Relaxed structures from a DFT study of these cases:
- N on O's site near the interface of amorphous HfO2 on amorphous InGaZn4O7
- N on O's site with added H near the interface of amorphous HfO2 on amorphous InGaZn4O7

They can include metastable forms and reference structures, such as a clean host or a free molecule. Learned potentials proposed many of the starting structures, and made any amorphous part.

A periodic cell (Ga11HHf40In11NO156Zn44, charge +3, net moment 1 μB), relaxed in HSE06:
264
Lattice="11 0 0 0 11 0 0 0 26.5684" pbc="T T T"
O 4.419 8.589 0.087
O 10.988 7.147 0.597
O 2.936 6.444 0.671
In 1.522 2.518 0.806
O 6.803 8.948 0.916
O 9.716 9.546 0.868
Zn 0.198 10.796 0.999
Zn 7.353 7.069 1.079
O 6.214 5.492 1.322
Zn 2.858 8.386 1.306
O 1.246 4.468 1.4
Zn 5.837 1.814 1.458
In 7.966 10.541 1.541
O 5.185 10.973 1.49
O 1.862 9.955 1.595
Zn 4.446 5.914 1.924
O 10.866 1.582 1.976
Zn 10.142 8.056 2.134
Zn 3.356 0.067 2.152
O 7.767 1.435 2.309
O 2.617 1.885 2.486
Zn 5.548 9.182 2.462
O 5.266 3.269 2.606
O 8.871 4.04 2.685
Zn 6.887 4.264 2.703
O 8.525 7.151 2.747
Ga 9.3 2.287 2.788
O 4.324 7.736 2.775
Zn 1.627 5.499 2.865
Zn 0.973 1.659 3.628
O 7.099 9.91 3.587
O 3.381 5.392 3.706
In 3.725 3.093 3.885
O 0.258 6.199 4
O 10.291 9.049 3.961
O 4.071 10.439 3.971
In 9.004 5.576 4.099
Zn 8.193 8.516 4.28
Ga 3.772 7.139 4.438
Zn 5.853 0.099 4.515
O 9.971 1.773 4.519
O 7.047 4.766 4.629
O 2.225 8.23 4.615
Ga 0.43 7.858 4.842
Zn 10.195 10.822 4.908
O 1.313 0.228 5.031
O 1.838 3.018 4.971
O 5.097 1.921 5.074
Ga 2.735 9.975 5.082
Zn 6.421 3.23 5.539
Zn 0.863 4.749 5.499
O 8.177 7.096 5.57
O 4.968 7.341 5.787
O 9.912 4.779 5.879
Zn 6.429 6.043 6.043
Zn 9.534 2.883 6.17
Ga 1.47 1.638 6.355
O 9.144 10.479 6.479
O 6.127 10.737 6.545
O 10.987 7.869 6.6
O 1.94 5.673 6.776
O 3.281 9.68 6.826
Zn 4.756 1.181 6.854
O 7.755 2.336 6.866
O 5.316 4.437 6.859
Zn 5.181 8.935 6.927
Ga 7.752 0.441 7.179
In 9.322 6.513 7.192
O 0.276 2.75 7.289
O 2.934 1.361 7.427
Zn 3.626 5.065 7.392
Zn 10.398 9.483 7.633
O 0.656 0.274 7.666
O 7.506 5.587 8.005
Zn 1.49 7.257 8.01
Ga 2.302 10.47 8.206
Zn 0.853 4.399 8.283
O 5.3 2.012 8.543
In 6.541 3.692 8.474
O 10.795 5.949 8.622
O 5.921 8.437 8.689
O 9.147 8.114 8.858
O 1.072 9.086 8.873
O 8.011 0.208 9.015
Ga 0.272 1.589 8.967
O 2.664 4.212 8.978
O 3.172 7.114 9.123
Zn 3.285 2.391 9.163
O 10.281 3.162 9.531
In 6.599 6.525 9.646
O 3.61 10.546 9.559
H 9.421 0.222 9.653
Zn 4.2 8.632 9.771
Zn 5.233 0.694 9.886
In 7.479 9.349 9.908
O 5.266 4.957 9.993
Ga 9.953 6.776 10.024
O 10.307 0.33 10.117
O 1.666 1.65 10.166
O 7.207 3.178 10.474
In 3.232 5.58 10.497
Zn 7.752 1.375 10.713
In 0.057 9.323 10.7
O 8.454 6.073 10.834
N 10.201 3.293 10.858
O 4.047 2.079 11.097
O 6.449 10.931 11.142
O 0.302 7.229 11.177
O 6.489 7.912 11.195
Zn 5.463 3.474 11.419
O 9.038 9.036 11.371
Zn 8.617 4.246 11.482
In 3.165 0.104 11.674
O 4.055 9.092 11.733
Zn 10.616 1.65 11.821
Zn 2.142 2.807 11.792
O 1.975 4.702 12.008
O 1.458 9.975 12.05
Zn 2.388 8.149 12.232
O 3.864 6.547 12.279
O 8.792 1.259 12.404
Zn 8.227 7.356 12.427
Ga 5.166 7.839 12.647
Zn 8.744 10.331 12.711
Zn 0.485 5.795 12.836
O 1.053 1.64 13.045
Zn 6.108 0.052 13.104
O 5.152 4.038 13.227
O 8.306 4.099 13.426
O 4.225 0.49 13.459
Zn 3.407 5.026 13.576
O 6.598 7.036 13.57
O 9.653 6.607 13.686
O 1.496 7.333 13.681
O 6.555 1.814 13.934
Zn 6.576 5.051 13.928
Zn 0.917 10.837 13.934
Ga 8.302 2.308 13.972
O 7.331 9.848 14.04
O 10.188 9.896 13.972
O 2.955 3.034 14.174
Zn 10.75 8.082 14.359
O 10.985 4.285 14.488
O 4.567 8.351 14.55
Hf 4.788 2.345 14.709
Hf 1.164 2.716 14.941
O 2.171 9.789 15.01
Zn 4.085 10.281 15.037
O 9.39 1.479 15.196
Hf 9.329 5.212 15.239
O 3.083 5.754 15.419
Hf 2.579 7.707 15.406
Hf 8.796 10.262 15.521
O 7.305 5.819 15.62
Hf 6.513 7.751 15.58
O 0.967 0.942 15.764
O 8.432 8.309 16.046
O 4.749 0.82 16.131
O 8.252 3.676 16.092
O 5.082 3.815 16.05
O 0.684 7.755 16.119
O 7.588 0.454 16.589
O 1.912 3.347 16.738
O 10.34 9.864 16.712
O 5.846 9.175 16.922
O 9.792 5.959 17.022
O 5.391 6.631 16.957
Hf 1.369 10.302 16.982
O 2.98 8.806 17.136
Hf 8.823 2.069 17.208
Hf 3.401 4.702 17.153
Hf 6.663 4.673 17.353
Hf 10.255 7.887 17.551
Hf 5.881 0.13 17.699
O 10.281 3.474 18.016
O 2.053 0.706 18.17
Hf 4.515 7.979 18.185
O 10.229 0.968 18.279
O 7.314 2.883 18.282
O 3.017 6.312 18.35
Hf 0.97 2.311 18.455
O 4.942 4.332 18.483
O 7.714 5.816 18.69
O 0.588 9.198 18.679
O 8.843 8.646 18.901
O 7.513 0.302 19.039
O 4.777 9.919 18.983
O 2.352 3.861 19.138
Hf 9.589 5.083 19.14
O 0.184 6.616 19.121
O 5.169 1.535 19.225
Hf 9.35 10.611 19.586
O 5.655 7.436 19.826
Hf 4.235 3.29 20.064
Hf 1.824 5.684 20.075
Hf 7.238 2.014 20.329
Hf 7.699 7.681 20.264
O 8.679 3.629 20.362
O 0.652 2.056 20.464
Hf 1.199 8.925 20.525
Hf 4.43 0.036 20.581
O 10.95 4.678 20.746
O 2.725 7.554 20.702
O 2.471 10.428 20.658
O 9.008 1.14 20.844
O 8.984 6.377 20.906
O 10.882 10.394 21.039
O 5.934 3.467 21.085
O 3.402 1.756 21.155
O 3.531 4.947 21.208
O 8.374 9.511 21.269
O 6.209 0.549 21.462
Hf 10.035 2.756 21.551
Hf 4.729 7.391 21.684
Hf 1.634 0.889 21.843
O 4.779 9.451 21.861
O 10.985 7.937 22.039
O 6.759 7.959 22.143
O 1.404 5.876 22.338
Hf 10.208 5.887 22.44
O 7.854 2.545 22.652
O 5.742 5.895 22.667
Hf 6.66 10.008 22.681
O 1.686 3.099 22.869
Hf 9.95 9.872 22.855
O 10.87 1.144 22.959
Hf 6.534 4.074 22.963
O 1.567 9.66 22.961
Hf 2.89 4.554 23.12
O 10.3 3.937 23.201
O 8.285 5.487 23.425
O 3.612 7.359 23.382
Hf 1.57 7.651 23.453
O 8.326 10.883 23.535
O 4.609 3.462 23.611
O 2.508 0.907 23.726
O 8.887 8.265 23.781
Hf 7.143 7.08 24.095
O 5.738 0.604 24.247
Hf 0.473 2.469 24.504
O 10.991 6.718 24.522
O 6.12 8.903 24.475
Hf 7.759 1.492 24.618
Hf 4.094 1.852 24.848
O 2.472 5.674 24.809
O 10.793 9.707 24.764
O 7.17 3.557 24.948
Zn 9.107 4.151 24.879
Hf 1.867 10.414 24.933
O 9.532 2.096 25.129
O 5.635 6.123 25.273
O 2.147 8.4 25.285
Hf 3.932 7.126 25.442
O 2.372 2.925 25.503
Hf 9.873 8.117 25.639
O 10.954 4.13 25.713
O 3.669 0.008 25.78
O 8.23 7 25.903
O 0.872 0.88 26.02
Hf 5.58 10.176 26.03
Zn 5.926 4.381 26.244
O 7.3 0.365 26.279
Hf 1.055 5.668 26.308
O 5.081 2.612 26.399

A periodic cell (Ga11HHf40In11NO156Zn44, charge +2), relaxed in HSE06:
264
Lattice="11 0 0 0 11 0 0 0 26.5684" pbc="T T T"
O 4.365 8.552 0.144
O 10.944 7.081 0.526
O 2.897 6.416 0.693
In 1.485 2.486 0.826
O 9.705 9.465 0.877
O 6.723 8.92 0.964
Zn 0.175 10.735 1.037
Zn 7.279 7.054 1.07
O 6.137 5.482 1.339
O 1.197 4.434 1.441
Zn 5.871 1.76 1.452
Zn 2.859 8.331 1.457
O 5.156 10.946 1.493
O 1.849 9.919 1.618
In 7.959 10.464 1.567
O 10.871 1.541 1.99
Zn 4.403 5.949 2.024
Zn 3.335 0.059 2.141
Zn 10.16 7.912 2.137
O 7.798 1.384 2.294
O 2.614 1.872 2.482
O 5.331 3.192 2.625
O 8.873 4.038 2.616
Zn 5.466 9.133 2.558
Zn 6.891 4.266 2.69
O 8.44 7.166 2.71
Ga 9.304 2.284 2.756
Zn 1.533 5.495 2.919
O 4.215 7.695 2.949
O 0.106 6.561 3.601
O 7.05 9.907 3.588
Zn 0.989 1.674 3.655
O 3.314 5.315 3.681
In 3.758 3.076 3.861
In 9.041 5.605 4.006
O 10.184 9.2 3.952
O 4.085 10.495 3.969
Zn 8.194 8.541 4.247
Zn 5.876 0.139 4.522
O 9.989 1.844 4.5
O 7.112 4.757 4.614
O 2.166 8.327 4.605
Ga 3.538 6.986 4.692
Ga 0.367 8.001 4.748
Zn 10.178 10.913 4.914
O 1.938 3 4.969
O 1.33 0.27 5.085
O 5.137 1.936 5.1
Ga 2.757 10.018 5.077
O 8.17 7.109 5.524
Zn 6.434 3.262 5.557
O 10.087 4.885 5.728
Zn 1.076 4.623 5.824
O 4.941 7.322 5.85
Zn 6.447 6.065 5.972
Zn 9.597 2.99 6.117
O 2.329 6.034 6.295
Ga 1.54 1.694 6.392
O 10.991 7.894 6.523
O 9.202 10.545 6.518
O 6.197 10.746 6.558
O 3.324 9.741 6.824
Zn 4.806 1.175 6.87
O 7.841 2.389 6.854
O 5.367 4.499 6.89
Zn 5.221 8.945 6.928
O 0.391 2.983 7.126
In 9.378 6.509 7.082
Ga 7.802 0.499 7.209
O 3.001 1.422 7.478
Zn 3.762 5.412 7.488
Zn 10.375 9.462 7.624
O 0.697 0.425 7.715
Zn 1.557 7.322 7.845
O 7.644 5.553 7.978
Ga 2.341 10.528 8.203
O 5.44 1.964 8.528
In 6.62 3.684 8.451
O 10.934 6.001 8.487
Zn 0.739 4.285 8.622
O 5.949 8.457 8.705
O 9.142 8.086 8.765
O 1.06 9.132 8.785
O 2.66 4.364 8.926
O 8.147 0.223 9.033
O 3.268 7.123 8.971
Ga 0.309 1.562 9.089
Zn 3.432 2.566 9.133
O 10.371 3.119 9.507
In 6.715 6.513 9.578
O 3.518 10.564 9.634
H 9.51 0.214 9.725
Zn 4.214 8.699 9.783
Zn 5.156 0.647 9.927
O 5.319 4.995 9.931
Ga 9.99 6.784 9.888
In 7.537 9.357 9.877
O 10.395 0.312 10.213
O 1.77 1.845 10.18
O 7.284 3.218 10.462
In 3.317 5.699 10.495
Zn 7.707 1.388 10.668
In 0.188 9.316 10.714
O 8.584 6.006 10.774
O 4.249 2.127 10.968
N 10.421 3.335 10.978
O 0.346 7.251 11.01
O 6.496 10.887 11.095
O 6.684 7.841 11.162
O 9.136 9.02 11.317
Zn 5.537 3.541 11.406
Zn 1.312 3.28 11.523
Zn 8.758 4.174 11.474
O 4.295 9.077 11.74
In 2.876 0.721 11.754
Zn 10.453 1.58 11.913
O 2.011 4.922 12.037
O 1.532 10.122 12.048
O 4.077 6.457 12.279
O 8.68 1.192 12.421
Zn 8.348 7.286 12.358
Zn 2.666 8.57 12.511
Zn 0.551 6.114 12.626
Ga 5.332 7.773 12.56
Zn 8.662 10.245 12.677
Zn 6.017 0.021 13.017
O 1.083 1.673 12.971
O 5.209 3.998 13.245
O 4.157 0.545 13.443
O 8.319 4.077 13.429
Zn 3.454 5.002 13.558
O 9.788 6.571 13.643
O 6.714 7.044 13.572
O 1.593 7.502 13.616
O 6.53 1.747 13.949
Zn 6.605 5.055 13.913
O 10.159 9.881 13.928
Ga 8.256 2.284 13.978
O 7.276 9.851 14.037
Zn 0.87 10.843 13.96
O 2.986 3.071 14.208
Zn 10.775 8.105 14.392
O 4.566 8.329 14.585
Hf 4.794 2.333 14.717
O 10.898 4.113 14.659
Hf 1.216 2.695 14.957
O 2.169 9.776 15.009
Zn 4.084 10.277 15.002
O 9.327 1.41 15.191
Hf 9.335 5.181 15.234
O 3.057 5.725 15.415
Hf 2.598 7.678 15.427
Hf 8.76 10.249 15.494
O 7.283 5.793 15.634
Hf 6.493 7.724 15.589
O 0.953 0.908 15.725
O 8.425 8.279 16.028
O 4.743 0.781 16.133
O 8.229 3.651 16.095
O 5.075 3.794 16.081
O 0.682 7.671 16.101
O 7.584 0.396 16.64
O 10.35 9.816 16.644
O 1.917 3.309 16.778
O 9.765 5.932 17.036
O 5.351 6.595 16.96
O 5.856 9.129 16.969
Hf 1.362 10.283 16.979
O 2.962 8.788 17.147
Hf 8.81 2.045 17.197
Hf 3.394 4.684 17.159
Hf 6.645 4.637 17.358
Hf 10.233 7.864 17.532
Hf 5.857 0.091 17.715
O 10.25 3.443 18.049
O 2.017 0.698 18.159
Hf 4.495 7.946 18.201
O 10.197 0.923 18.271
O 7.294 2.833 18.284
O 2.995 6.288 18.359
Hf 0.941 2.301 18.484
O 4.92 4.306 18.507
O 7.684 5.786 18.703
O 0.565 9.175 18.653
O 8.829 8.614 18.9
O 4.732 9.893 18.991
O 7.456 0.247 19.086
O 0.162 6.604 19.135
O 5.135 1.509 19.24
O 2.32 3.837 19.175
Hf 9.558 5.066 19.159
Hf 9.307 10.586 19.591
O 5.63 7.411 19.839
Hf 4.206 3.265 20.083
Hf 1.789 5.659 20.097
Hf 7.204 1.984 20.34
Hf 7.674 7.665 20.278
O 8.641 3.608 20.377
O 0.621 2.025 20.482
Hf 1.16 8.893 20.505
Hf 4.394 0.007 20.591
O 2.43 10.401 20.643
O 2.692 7.535 20.714
O 8.978 1.117 20.846
O 10.919 4.652 20.755
O 8.951 6.358 20.927
O 10.847 10.361 21.034
O 5.903 3.429 21.108
O 3.366 1.722 21.172
O 3.52 4.942 21.218
O 8.342 9.48 21.272
O 6.167 0.523 21.484
Hf 10.001 2.735 21.565
Hf 4.696 7.352 21.696
Hf 1.599 0.843 21.855
O 4.729 9.422 21.877
O 10.961 7.917 22.026
O 6.714 7.943 22.156
O 1.379 5.849 22.336
Hf 10.176 5.867 22.473
O 7.83 2.511 22.671
O 5.728 5.859 22.67
Hf 6.6 9.988 22.716
Hf 9.905 9.829 22.848
O 1.669 3.093 22.894
O 10.835 1.122 22.956
Hf 6.513 4.035 22.988
O 1.549 9.648 22.958
Hf 2.877 4.545 23.134
O 10.273 3.912 23.211
O 3.582 7.292 23.39
Hf 1.546 7.633 23.44
O 8.25 5.446 23.451
O 8.288 10.843 23.546
O 4.583 3.432 23.631
O 2.447 0.897 23.752
O 8.854 8.214 23.759
Hf 7.095 7.047 24.098
O 5.71 0.566 24.258
Hf 0.463 2.423 24.513
O 10.958 6.68 24.479
O 6.072 8.866 24.502
Hf 7.731 1.448 24.646
O 10.76 9.661 24.749
O 2.447 5.628 24.832
Hf 4.065 1.82 24.868
Zn 9.083 4.099 24.891
Hf 1.832 10.38 24.947
O 7.14 3.517 24.976
O 9.509 2.051 25.129
O 5.588 6.092 25.278
O 2.124 8.369 25.266
O 2.35 2.885 25.538
Hf 3.881 7.1 25.484
Hf 9.841 8.073 25.629
O 10.932 4.074 25.723
O 3.636 10.969 25.781
O 8.175 6.993 25.903
O 0.834 0.831 26.034
Hf 5.539 10.13 26.08
O 7.28 0.31 26.298
Zn 5.871 4.357 26.265
Hf 1.04 5.604 26.332
O 5.062 2.57 26.41

A periodic cell (Ga11HHf40In11NO156Zn44, charge +1, net moment 1 μB), relaxed in HSE06:
264
Lattice="11 0 0 0 11 0 0 0 26.5684" pbc="T T T"
O 4.391 8.615 0.118
O 10.951 7.108 0.533
O 2.953 6.477 0.639
In 1.487 2.501 0.844
O 6.787 8.964 0.89
O 9.724 9.493 0.862
Zn 0.174 10.778 1.047
Zn 7.351 7.097 1.092
O 6.18 5.541 1.302
Zn 5.925 1.782 1.392
Zn 2.862 8.37 1.412
O 1.301 4.464 1.454
O 1.868 9.963 1.515
In 7.998 10.504 1.548
O 5.17 10.973 1.502
Zn 4.433 6.031 1.941
O 10.891 1.571 2.017
Zn 3.335 0.064 2.16
Zn 10.187 7.92 2.162
O 7.843 1.418 2.287
O 2.647 1.869 2.466
Zn 5.553 9.156 2.475
O 5.437 3.21 2.576
O 8.926 4.11 2.662
Zn 6.947 4.36 2.67
Ga 9.328 2.349 2.75
O 8.453 7.229 2.769
O 4.252 7.816 2.846
Zn 1.509 5.173 3.191
O 3.487 5.428 3.6
O 0.145 6.501 3.648
O 7.072 9.943 3.557
Zn 1.013 1.847 3.716
In 3.769 3.211 3.71
O 10.278 9.167 3.905
O 4.015 10.588 4.01
In 9.084 5.685 4.097
Zn 5.817 0.23 4.373
O 1.764 3.53 4.424
Zn 8.232 8.635 4.375
O 9.99 1.879 4.493
Ga 3.665 7.077 4.549
O 7.132 4.87 4.592
O 2.216 8.354 4.589
Zn 10.154 10.939 4.707
Ga 0.427 7.952 4.752
O 5.045 2.082 5.031
O 1.301 0.306 5.107
Ga 2.764 10.037 5.161
Zn 6.401 3.365 5.464
O 8.304 7.181 5.658
O 5.077 7.397 5.682
O 10.077 4.957 5.845
Zn 1.072 4.679 5.889
Zn 6.559 6.153 6.021
Zn 9.602 3.06 6.082
O 8.953 10.444 6.133
O 2.388 6.082 6.267
O 6.057 10.856 6.371
O 0.107 7.938 6.557
Ga 1.218 1.347 6.658
O 7.807 2.431 6.736
Zn 5.414 8.992 6.724
Zn 4.706 1.303 6.756
Ga 7.722 0.52 6.946
O 0.496 2.992 6.927
O 5.445 4.549 6.872
O 3.347 9.515 6.867
In 9.512 6.564 7.3
O 2.888 1.138 7.416
Zn 3.761 5.297 7.39
Zn 10.234 9.577 7.358
Zn 2.02 7.659 7.515
O 0.166 0.306 7.755
O 7.735 5.502 8.027
O 6.422 8.344 8.349
In 6.659 3.651 8.391
Ga 2.703 10.458 8.447
O 5.295 2.038 8.474
Zn 0.724 3.911 8.692
O 10.736 5.582 8.729
O 9.449 8.399 8.747
O 7.733 0.269 8.755
O 3.579 6.914 8.784
O 1.514 9.081 8.816
O 2.703 4.151 8.851
Zn 3.381 2.349 9.207
Zn 4.707 8.368 9.409
Ga 0.309 0.947 9.48
Zn 5.743 0.575 9.644
In 6.833 6.455 9.605
O 4.236 10.238 9.567
In 7.75 9.352 9.759
O 2.106 0.751 9.853
O 10.833 2.639 9.88
O 5.468 4.868 10.026
In 3.491 5.532 10.327
In 10.995 8.97 10.269
Zn 8.262 1.302 10.442
O 7.423 3.082 10.384
O 10.161 10.898 10.413
Ga 10.327 5.938 10.457
O 8.489 6.088 10.926
O 6.019 7.898 10.851
O 4.19 1.994 11.013
O 0.55 7.162 11.045
O 6.905 10.937 11.09
Zn 5.629 3.306 11.362
O 8.929 8.843 11.465
In 3.364 10.876 11.496
Zn 8.488 4.208 11.577
H 1.495 4.496 11.729
Zn 10.69 2.554 11.846
O 2.457 4.39 11.823
N 10.589 4.546 11.783
O 1.622 9.749 11.927
O 3.696 6.757 12.128
Zn 2.046 7.884 12.182
Zn 9.401 10.572 12.242
O 9.046 1.544 12.321
Zn 2.823 2.453 12.406
Zn 8.302 7.392 12.558
Ga 5.153 7.872 12.567
O 4.712 9.661 12.575
Zn 6.358 10.753 12.941
O 1.026 1.788 12.97
O 5.144 4.006 13.143
Zn 0.214 5.621 13.328
O 3.728 0.877 13.443
O 6.557 7.012 13.425
O 8.202 4.08 13.503
Zn 3.503 5.093 13.618
Zn 1.053 10.828 13.69
O 6.519 1.609 13.791
O 1.369 7.11 13.808
Ga 8.249 2.26 13.89
Zn 6.518 5.066 13.935
O 9.563 6.642 13.928
O 10.194 9.964 13.877
O 2.93 3.197 14.314
O 7.168 9.575 14.281
Zn 10.743 8.17 14.433
Zn 4.053 10.213 14.617
Hf 4.791 2.219 14.691
O 4.501 8.169 14.727
O 10.858 4.24 14.755
O 2.154 9.677 14.903
Hf 1.116 2.676 14.973
O 9.293 1.508 15.199
O 3.068 5.72 15.425
Hf 8.732 10.309 15.385
Hf 9.221 5.243 15.474
Hf 2.568 7.683 15.475
Hf 6.49 7.835 15.543
O 0.996 0.846 15.586
O 7.233 5.869 15.615
O 4.741 0.67 16.012
O 5.05 3.74 16.036
O 8.475 8.317 16.108
O 8.138 3.719 16.217
O 0.642 7.856 16.205
O 7.508 0.442 16.531
O 10.275 9.953 16.584
O 1.819 3.288 16.777
Hf 1.317 10.29 16.891
O 5.356 6.571 17.012
O 5.861 9.097 17.008
Hf 3.345 4.619 17.132
O 9.78 6.023 17.211
O 2.896 8.79 17.206
Hf 8.693 2.033 17.252
Hf 6.545 4.692 17.391
Hf 10.105 8.039 17.514
Hf 5.827 0.068 17.67
O 1.936 0.723 18.079
O 10.2 3.492 18.052
Hf 4.464 7.921 18.205
O 10.146 1.009 18.272
O 7.218 2.872 18.341
O 2.95 6.24 18.285
Hf 0.877 2.313 18.508
O 4.846 4.256 18.494
O 7.622 5.773 18.741
O 0.302 9.432 18.658
O 8.72 8.68 18.911
O 7.503 0.325 18.979
O 4.736 9.875 18.973
O 5.071 1.48 19.204
O 2.293 3.815 19.172
Hf 9.48 5.061 19.214
O 0.325 6.928 19.347
Hf 9.355 10.605 19.581
O 5.63 7.43 19.838
Hf 4.154 3.221 20.092
Hf 1.829 5.688 20.072
Hf 7.18 1.977 20.333
Hf 7.645 7.711 20.311
O 8.618 3.619 20.397
Hf 1.058 8.763 20.379
O 0.612 1.999 20.507
O 2.764 7.57 20.6
O 2.383 10.312 20.554
Hf 4.335 10.967 20.555
O 10.923 4.682 20.706
O 8.97 1.121 20.843
O 8.97 6.406 20.904
O 5.866 3.41 21.098
O 10.865 10.34 21.06
O 3.31 1.663 21.175
O 3.533 4.971 21.173
O 8.34 9.516 21.278
O 6.143 0.507 21.42
Hf 10.002 2.724 21.577
Hf 4.676 7.398 21.674
Hf 1.564 0.706 21.833
O 4.692 9.45 21.901
O 10.936 7.988 22.065
O 6.695 7.995 22.164
O 1.386 5.949 22.293
Hf 10.206 5.896 22.45
O 5.72 5.888 22.628
O 7.816 2.522 22.655
Hf 6.568 10.046 22.733
Hf 9.866 9.859 22.85
O 10.829 1.163 22.936
O 1.715 3.267 22.97
Hf 6.521 4.074 22.956
O 1.63 9.719 22.992
Hf 2.938 4.688 23.131
O 10.279 3.949 23.182
O 8.256 5.497 23.404
O 3.542 7.27 23.35
Hf 1.514 7.709 23.464
O 4.604 3.489 23.62
O 8.268 10.886 23.554
O 2.352 0.995 23.768
O 8.816 8.276 23.786
Hf 7.098 7.075 24.093
O 5.719 0.584 24.219
Hf 0.531 2.469 24.49
O 10.94 6.717 24.461
O 6.036 8.885 24.497
Hf 7.743 1.514 24.64
O 10.783 9.656 24.721
Hf 4.05 1.887 24.841
O 2.441 5.684 24.849
O 7.174 3.586 24.945
Zn 9.129 4.146 24.88
Hf 1.838 10.434 24.981
O 9.53 2.102 25.088
O 5.585 6.118 25.242
O 2.145 8.418 25.272
Hf 3.898 7.165 25.457
O 2.391 2.902 25.589
Hf 9.843 8.091 25.633
O 3.658 0.027 25.743
O 10.977 4.107 25.722
O 8.191 6.98 25.894
O 0.815 0.876 26.037
Hf 5.552 10.183 26.055
Zn 5.901 4.402 26.246
O 7.271 0.398 26.306
O 5.112 2.599 26.353
Hf 1.087 5.63 26.395
